Relaxed surfaces of Fe2Co3 (I4/mmm)

Miller indices refer to the conventional cell with roughly a = 2.8 Å, c = 14.2 Å. A slab's termination, or an adsorbate's site, needn't be the most stable one. Unless it was free, the lattice is the bulk crystal's, which may come from another functional.

A (105) slab (18 Co and 12 Fe atoms, net moment 68.1 μB), relaxed in r2SCAN:
30
Lattice="2.8263 0 0 -1.4131 9.9979 0 0 0 24.1574" pbc="T T F"
Co 1.413 3.991 7.121
Fe 0 5.999 7.078
Co 1.413 7.999 7.15
Fe 0 9.992 7.059
Co 0 2.016 7.18
Co 0 0.001 9.05
Co 1.413 2.001 9.092
Fe 0 3.999 9.051
Co 1.413 6.001 9.073
Fe 0 8.015 9.071
Co 1.413 0.015 11.08
Fe 0 1.996 11.087
Co 1.413 4.005 11.075
Fe 0 6.016 11.085
Co 1.413 7.998 11.073
Co 1.413 2.009 13.083
Fe 0 4.018 13.071
Co 1.413 6 13.077
Co 0 8.014 13.085
Fe 1.413 9.996 13.073
Co 1.413 0.013 15.085
Fe 0 2.016 15.106
Co 1.413 4.013 15.066
Co 0 6.013 15.107
Fe 1.413 7.997 15.087
Co 1.413 2.023 17.037
Co 0 3.999 16.977
Co 0 8.013 17.007
Fe 0 0.015 17.079
Fe 1.413 6.02 17.099

A (110) slab (18 Co and 12 Fe atoms, net moment 68 μB), relaxed in r2SCAN:
30
Lattice="3.9969 0 0 -1.9985 7.0735 0 0 0 24.1324" pbc="T T F"
Co 0 0 7.139
Fe 1.998 1.423 7.051
Fe 0 5.65 7.051
Co 0 2.845 7.156
Co 1.998 4.228 7.156
Co 1.998 0 9.057
Fe 0 1.418 9.057
Co 1.998 2.811 9.061
Co 0 4.263 9.061
Fe 1.998 5.656 9.057
Co 0 0 11.071
Fe 1.998 1.425 11.069
Co 0 2.82 11.064
Co 1.998 4.254 11.064
Fe 0 5.649 11.069
Co 1.998 0 13.062
Fe 0 1.425 13.063
Co 1.998 2.82 13.068
Co 0 4.254 13.068
Fe 1.998 5.649 13.063
Co 0 0 15.075
Fe 1.998 1.418 15.075
Co 0 2.811 15.071
Co 1.998 4.263 15.071
Fe 0 5.656 15.075
Co 1.998 0 16.993
Co 1.998 2.845 16.977
Co 0 4.228 16.977
Fe 0 1.423 17.082
Fe 1.998 5.65 17.082

A (001) slab (6 Co and 4 Fe atoms, net moment 22.4 μB), relaxed in r2SCAN:
10
Lattice="2.8263 0 0 0 2.8263 0 0 0 26.8446" pbc="T T F"
Co 0 0 7.148
Fe 1.413 1.413 8.425
Co 0 0 9.912
Fe 1.413 1.413 11.297
Co 0 0 12.714
Co 1.413 1.413 14.13
Fe 0 0 15.548
Co 1.413 1.413 16.933
Fe 0 0 18.42
Co 1.413 1.413 19.697

A (103) slab (15 Co and 10 Fe atoms, net moment 57.1 μB), relaxed in r2SCAN with the first 9 atoms held:
25
Lattice="2.8263 0 0 -1.4131 8.2466 0 0 0 25.7621" pbc="T T F"
Co 1.413 2.435 10.942
Fe 0 0.483 11.419
Co 0 6.814 11.918
Co 1.413 4.85 12.389
Fe 0 2.934 12.888
Co 1.413 0.982 13.366
Fe 1.413 7.277 13.844
Co 0 5.361 14.343
Co 1.413 3.397 14.813
Co 1.413 1.471 7.184
Co 1.413 7.845 7.652
Fe 0 5.825 8.014
Co 1.413 3.879 8.518
Fe 0 1.96 8.987
Co 1.413 0.01 9.515
Co 1.413 6.301 9.932
Fe 0 4.375 10.423
Fe 0 1.478 15.334
Co 0 7.781 15.801
Fe 1.413 5.829 16.263
Co 0 3.873 16.769
Co 1.413 1.951 17.23
Fe 0 0.011 17.741
Co 0 6.271 18.139
Fe 1.413 4.379 18.603

A (107) slab (21 Co and 14 Fe atoms, net moment 79.5 μB), relaxed in r2SCAN:
35
Lattice="2.8263 0 0 -1.4131 12.1608 0 0 0 25.2963" pbc="T T F"
Co 0 6.601 7.171
Fe 1.413 8.533 7.424
Co 0 10.5 7.79
Fe 0 0.324 8.023
Co 1.413 2.313 8.467
Co 0 4.285 8.695
Fe 1.413 6.239 9.008
Co 0 8.226 9.389
Fe 1.413 10.211 9.687
Co 1.413 0.017 9.984
Co 0 1.982 10.347
Fe 1.413 3.956 10.632
Co 0 5.933 11.013
Fe 1.413 7.907 11.354
Co 0 9.872 11.66
Co 1.413 11.857 11.981
Fe 1.413 1.656 12.323
Co 0 3.631 12.648
Fe 1.413 5.605 12.973
Co 0 7.565 13.315
Co 1.413 9.55 13.636
Fe 0 11.515 13.942
Co 0 1.328 14.283
Fe 1.413 3.306 14.664
Co 0 5.279 14.949
Co 1.413 7.245 15.312
Fe 0 9.212 15.61
Co 1.413 11.196 15.907
Fe 1.413 1.023 16.288
Co 0 2.977 16.601
Co 1.413 4.949 16.829
Fe 0 6.937 17.274
Co 1.413 8.923 17.506
Fe 0 10.889 17.872
Co 0 0.661 18.125
